Relaxed structures from a DFT study of the aqueous cleavage of the Si-Ge bond of SiH(GeH3)F-GeH3 (a cluster model of SiGe) by HF2⁻; 3 further explicit waters

They can include metastable forms and fragments. Learned potentials proposed many of the starting structures.

The reactants' complex (3 F, 2 Ge, 14 H, 3 O and 1 Si atoms, charge -1, singlet), relaxed in B3LYP-D4 in a continuum of water:
23
pbc="F F F"
F -1.649 0.479 2.895
Si -0.611 0.268 1.6
Ge 0.143 -1.983 1.866
Ge 1.026 1.979 1.914
F 0.848 -0.008 -0.421
F 3.171 -0.421 -0.476
O -0.519 -1.659 -1.997
O -2.108 0.271 -3.12
O -0.1 1.98 -2.049
H -1.528 0.48 0.458
H -0.351 -2.565 3.211
H 1.682 -2.06 1.858
H -0.386 -2.898 0.742
H 2.43 1.363 2.073
H 0.725 2.794 3.194
H 1.066 2.963 0.728
H 2.181 -0.243 -0.442
H -0.924 -2.324 -1.419
H 0.009 -1.088 -1.386
H -1.632 -0.494 -2.712
H -2.929 0.355 -2.612
H -0.838 1.488 -2.467
H 0.293 1.322 -1.437

The products' complex (3 F, 2 Ge, 14 H, 3 O and 1 Si atoms, charge -1, singlet), relaxed in B3LYP-D4 in a continuum of water:
23
pbc="F F F"
F 2.4 -1.157 2.098
Si 0.747 -0.82 1.758
Ge 0.961 -1.603 -0.5
Ge 2.467 2.401 -0.516
F 0.975 0.786 2.07
F -0.992 -0.433 1.434
O -3.251 0.055 -1.709
O -1.581 1.734 -0.152
O -2.734 -2.086 0.089
H 0.294 -1.632 2.91
H 0.609 -3.112 -0.566
H 2.4 -1.47 -1.05
H 0.015 -0.899 -1.498
H 1.891 3.405 0.496
H 1.326 1.586 -1.146
H 3.21 3.17 -1.626
H 3.448 1.451 0.189
H -2.682 0.715 -1.256
H -3.131 -0.751 -1.162
H -1.338 1.003 0.455
H -0.751 1.954 -0.603
H -2.171 -2.751 -0.335
H -2.112 -1.547 0.622

An intermediate (3 F, 2 Ge, 14 H, 3 O and 1 Si atoms, charge -1, singlet), relaxed in B3LYP-D4 in a continuum of water:
23
pbc="F F F"
F -1.47 1.016 3.199
Si -1.336 0.459 1.54
Ge -1.068 -1.81 2.266
Ge 0.61 1.795 1.107
F -1.262 -0.116 -0.263
F 2.414 -2.118 0.433
O 0.722 -1.63 -1.236
O -0.805 1.613 -2.3
O 1.461 0.258 -3.059
H -2.683 0.987 1.204
H -0.994 -2.858 1.131
H 0.223 -1.972 3.108
H -2.229 -2.243 3.199
H 0.259 3.085 0.319
H 1.319 2.261 2.403
H 1.668 1.057 0.256
H 1.707 -1.897 -0.258
H 1.069 -1.014 -1.933
H -0.029 -1.135 -0.832
H -0.562 2.446 -1.867
H -1.047 1.015 -1.557
H 1.369 -0.015 -3.985
H 0.664 0.814 -2.873

An intermediate (3 F, 2 Ge, 14 H, 3 O and 1 Si atoms, charge -1, singlet), relaxed in B3LYP-D4 in a continuum of water:
23
pbc="F F F"
F -0.76 3.793 0.012
Si -0.4 2.189 0.405
Ge -0.258 1.233 -1.783
Ge -2.299 1.619 1.736
F 0.736 -3.715 -0.85
F 2.839 -2.88 -0.544
O -1.171 -2.07 -0.01
O 0.222 -0.002 1.119
O 2.818 -0.374 0.325
H 0.879 2.412 1.113
H -1.412 0.234 -2.023
H 1.066 0.472 -2.006
H -0.364 2.324 -2.875
H -2.92 0.286 1.271
H -3.396 2.705 1.646
H -1.919 1.462 3.225
H 1.788 -3.301 -0.698
H -1.566 -1.669 -0.801
H -0.483 -2.691 -0.356
H 1.164 -0.159 0.859
H -0.288 -0.754 0.724
H 2.854 -1.3 -0.023
H 2.869 0.186 -0.465

An intermediate (3 F, 2 Ge, 14 H, 3 O and 1 Si atoms, charge -1, singlet), relaxed in B3LYP-D4 in a continuum of water:
23
pbc="F F F"
F -2.846 0.997 1.959
Si -1.631 1.53 1.005
Ge -2.13 0.91 -1.24
Ge -0.261 -2.245 1.089
F 0.465 2.487 -0.478
F -1.792 3.141 1.184
O 2.322 -0.265 1.985
O 1.52 -1.257 -2.032
O 2.221 0.866 -0.473
H -0.397 1.127 1.691
H -0.989 0.09 -1.854
H -3.428 0.079 -1.272
H -2.344 2.189 -2.076
H -1.14 -3.524 1.486
H -1.535 -1.313 0.797
H -0.13 -2.699 -0.454
H 1.599 -0.94 1.859
H 1.971 0.105 -1.061
H 0.928 -1.789 -1.46
H 0.942 -0.943 -2.745
H 3.125 -0.791 2.128
H 2.304 0.473 0.438
H 1.228 1.773 -0.476

An intermediate (3 F, 2 Ge, 14 H, 3 O and 1 Si atoms, charge -1, singlet), relaxed in B3LYP-D4 in a continuum of water:
23
pbc="F F F"
F 1.498 1.584 -3.306
Si 0.112 1.791 -2.309
Ge -0.299 -0.568 -2.236
Ge 1.066 -2.42 1.81
F -1.309 2.068 -1.232
F 1.071 2.403 -1.091
O -1.343 1.237 1.194
O 1.19 1.303 1.496
O -2.006 -1.203 1.322
H -0.462 2.798 -3.229
H 0.126 -1.279 -3.543
H 0.52 -1.215 -1.095
H -1.779 -0.931 -1.978
H 1.767 -2.99 3.132
H 2.119 -1.209 1.651
H 1.868 -3.377 0.811
H -1.653 0.244 1.24
H -0.327 1.245 1.392
H 1.417 1.644 0.61
H 1.527 0.381 1.517
H -1.418 1.552 0.243
H -1.133 -1.672 1.498
H -2.553 -1.387 2.103
